Tetragonal Cs2AsCl5 from first principles

Cs2AsCl5 was built from Fr2AsCl5 (I4mm; itself a constructed crystal) by replacing Fr by Cs.

Method
The geometry is from r2SCAN (our DFT code, 500 eV cutoff) under symmetry constraints. Single-point runs followed with the hybrid HSE06 (our DFT code). Values from PBEsol (our DFT code) and the machine-learned potential PET-MAD-S 1.6 follow a separate relaxation.

Computing times, on virtual CPUs of a shared AMD EPYC server
Method | k-points | One run
r2SCAN (our DFT code) | 5×5×5 | 65 s on 1 CPU
PBEsol (our DFT code) | 5×5×5 | 33 s on 1 CPU
TASK (VASP) | 5×5×5 | not given
TPSS (VASP) | 5×5×5 | not given
HSE06 (our DFT code) | 3×3×3 | 55 s on 1 CPU
M06-SX (VASP) | 3×3×3 | not given
PET-MAD-S 1.6 | n/a | under 1 s on 1 CPU
One run is the wall time to compute the 8-atom cell from scratch, at fixed geometry with those k-points, plus any analysis of its bands, orbitals and charges, which differs between methods.

Structure
The crystal is tetragonal, I4mm (No. 107), with a = 7.732 Å, c = 9.378 Å. Its sites are Cl 2a (0, 0, 0.993), 8c (0.271, 0.271, 0.249); As 2a (0, 0, 0.757); Cs 4b (0, 1/2, 0.499). As has 5 Cl at 2.21 to 2.50 Å.

Stability
At 0 K, r2SCAN finds no imaginary vibration at the zone centre.

Properties
Property | Method and value
Band gap (eV) | r2SCAN gives 3.48, HSE06 gives 4.16, PBEsol gives 3.06
Formation energy (eV/atom) | r2SCAN gives −1.602, PBEsol gives −1.461, PET-MAD-S 1.6 gives −1.614
Volume per atom (Å³) | r2SCAN gives 35.04, PBEsol gives 33.67, PET-MAD-S 1.6 gives 34.62
Mean static permittivity | r2SCAN gives 6.7, PBEsol gives 7.0
Bulk modulus (GPa) | PBEsol gives 11, PET-MAD-S 1.6 gives 11
Harmonic-mean electron mass (m_e) | PBEsol gives 1.592
Harmonic-mean hole mass (m_e) | r2SCAN gives 2.62
Long-wavelength refractive index | r2SCAN gives 1.67, PBEsol gives 1.73

In r2SCAN the gap is indirect; the valence edge is mainly Cl p; the conduction edge is mainly As p and Cl p. TPSS in the program VASP disagrees on the harmonic-mean hole mass, giving 3.41 m_e.